Relaxed structures: Al0.5625Ga0.4375N/Al0.0625Ga0.9375N on GaN(0001)

Each layer is strained to the substrate's lattice, and an alloy is one quasirandom cell.

A superlattice of the two layers (Al16Ga32N48), relaxed in r2SCAN:
96
Lattice="6.364 0 0 -3.182 5.5114 0 0 0 30.5951" pbc="T T T"
N -0.002 3.629 0.648
N 1.588 0.959 0.668
N 4.776 0.961 0.678
N 3.184 3.633 0.65
Al 0.003 1.837 1.262
Al 3.179 1.837 1.252
Ga -1.592 4.591 1.261
Ga 1.591 4.589 1.255
N 3.145 1.861 3.147
N 0.035 1.859 3.159
N -1.593 4.591 3.223
N 1.592 4.551 3.208
Al 1.594 0.922 3.757
Ga 4.769 0.925 3.764
Al -0.002 3.672 3.772
Al 3.183 3.668 3.776
N 1.628 0.902 5.647
N 4.738 0.904 5.712
N -0.002 3.712 5.664
N 3.184 3.67 5.68
Ga 0.009 1.837 6.269
Al 3.173 1.839 6.265
Al -1.592 4.599 6.252
Al 1.592 4.588 6.255
N 1.591 4.595 8.145
N 0.036 1.817 8.216
N 3.142 1.817 8.159
N -1.593 4.64 8.154
Al 1.596 0.918 8.797
Ga 4.764 0.921 8.798
Ga -0.005 3.682 8.788
Ga 3.184 3.674 8.782
N 1.595 0.957 10.701
N -0.004 3.64 10.737
N 3.185 3.636 10.736
N 4.77 0.959 10.764
Al 0.009 1.835 11.319
Al 3.174 1.834 11.33
Ga -1.591 4.602 11.343
Ga 1.59 4.592 11.342
N 0.04 1.857 13.216
N 3.143 1.855 13.228
N -1.589 4.596 13.306
N 1.589 4.553 13.291
Al 1.588 0.926 13.842
Ga 4.777 0.929 13.841
Al -0.001 3.663 13.846
Al 3.183 3.667 13.84
N 1.555 0.941 15.739
N -0.001 3.628 15.742
N 3.182 3.669 15.725
N 4.808 0.941 15.793
Al 0.006 1.839 16.374
Ga 3.175 1.837 16.379
Ga -1.591 4.592 16.361
Ga 1.59 4.585 16.37
N 0.004 1.837 18.274
N 3.18 1.837 18.331
N -1.59 4.592 18.32
N 1.592 4.589 18.326
Ga 1.585 0.919 18.949
Ga 4.781 0.921 18.943
Ga 0 3.667 18.946
Ga 3.183 3.674 18.957
N 1.589 0.918 20.908
N 4.776 0.919 20.904
N 0 3.671 20.906
N 3.183 3.674 20.916
Ga 0 1.836 21.543
Ga 3.183 1.834 21.541
Ga -1.588 4.593 21.544
Ga 1.59 4.593 21.542
N 0 1.837 23.499
N 3.183 1.834 23.504
N -1.587 4.594 23.506
N 1.589 4.594 23.504
Ga 1.589 0.92 24.14
Ga 4.776 0.919 24.14
Ga 0.001 3.671 24.142
Ga 3.182 3.674 24.13
N 1.556 0.939 26.103
N 4.809 0.939 26.103
N 0.001 3.634 26.107
N 3.182 3.674 26.086
Al 0 1.836 26.71
Ga 3.183 1.834 26.712
Ga -1.589 4.596 26.714
Ga 1.59 4.596 26.715
N 0 1.834 28.61
N 3.183 1.834 28.666
N -1.59 4.596 28.671
N 1.591 4.597 28.675
Ga 1.584 0.925 29.296
Ga 4.78 0.926 29.3
Ga -0.001 3.664 29.286
Ga 3.183 3.672 29.293

A superlattice of the two layers (Al16Ga32N48), relaxed in r2SCAN:
96
Lattice="6.364 0 0 -3.182 5.5114 0 0 0 30.5951" pbc="T T T"
N 0.036 1.859 0.674
N 3.146 1.861 0.662
N -1.592 4.592 0.682
N 1.592 4.55 0.667
Al 1.595 0.916 1.243
Al -0.002 3.679 1.249
Ga 4.77 0.918 1.25
Al 3.184 3.675 1.254
N 1.628 0.898 3.131
N -0.001 3.715 3.144
N 4.738 0.901 3.197
N 3.184 3.674 3.16
Al 3.174 1.839 3.744
Al -1.591 4.598 3.736
Al 1.592 4.588 3.739
Ga 0.01 1.837 3.751
N 3.142 1.816 5.638
N -1.592 4.639 5.636
N 1.59 4.594 5.628
N 0.036 1.816 5.697
Al 1.597 0.918 6.277
Ga 4.765 0.921 6.28
Ga -0.004 3.68 6.271
Ga 3.184 3.672 6.259
N 1.594 0.957 8.184
N 4.771 0.959 8.247
N -0.004 3.638 8.22
N 3.185 3.635 8.21
Al 0.009 1.834 8.807
Al 3.174 1.836 8.809
Ga -1.593 4.599 8.82
Ga 1.593 4.589 8.818
N 0.039 1.856 10.709
N 3.142 1.86 10.705
N 1.594 4.55 10.767
N -1.594 4.593 10.781
Al 1.593 0.922 11.319
Ga 4.77 0.925 11.317
Al -0.001 3.67 11.323
Al 3.183 3.667 11.332
N 1.628 0.901 13.212
N 0 3.711 13.214
N 3.182 3.669 13.233
N 4.737 0.901 13.265
Ga 0.006 1.839 13.828
Al 3.176 1.84 13.819
Al -1.591 4.592 13.801
Al 1.591 4.585 13.81
N 3.178 1.837 15.711
N -1.591 4.592 15.7
N 1.591 4.589 15.706
N 0.002 1.837 15.77
Ga 1.598 0.911 16.369
Ga 4.765 0.912 16.362
Ga -0.001 3.683 16.366
Ga 3.183 3.674 16.356
N 1.594 0.915 18.325
N 4.77 0.916 18.321
N -0.001 3.678 18.324
N 3.183 3.674 18.321
Ga -0.001 1.836 18.946
Ga 3.183 1.836 18.957
Ga -1.591 4.592 18.961
Ga 1.591 4.592 18.958
N 0 1.837 20.905
N 3.182 1.835 20.919
N -1.589 4.593 20.922
N 1.59 4.594 20.919
Ga 3.182 3.674 21.547
Ga 1.588 0.921 21.552
Ga 4.777 0.92 21.552
Ga 0.001 3.669 21.552
N 1.556 0.94 23.518
N 4.809 0.939 23.518
N 0.001 3.633 23.518
N 3.182 3.674 23.5
Al 0 1.837 24.126
Ga 3.183 1.835 24.129
Ga -1.589 4.594 24.126
Ga 1.59 4.594 24.129
N 0 1.837 26.029
N 3.183 1.836 26.087
N -1.59 4.594 26.082
N 1.591 4.594 26.086
Ga 1.585 0.922 26.704
Ga 4.78 0.923 26.709
Ga 0 3.667 26.704
Ga 3.184 3.675 26.71
N 1.588 0.918 28.664
N 4.776 0.92 28.674
N -0.001 3.673 28.664
N 3.184 3.676 28.666
Ga 0.003 1.84 29.308
Ga 3.18 1.84 29.298
Ga -1.591 4.592 29.304
Ga 1.592 4.589 29.3
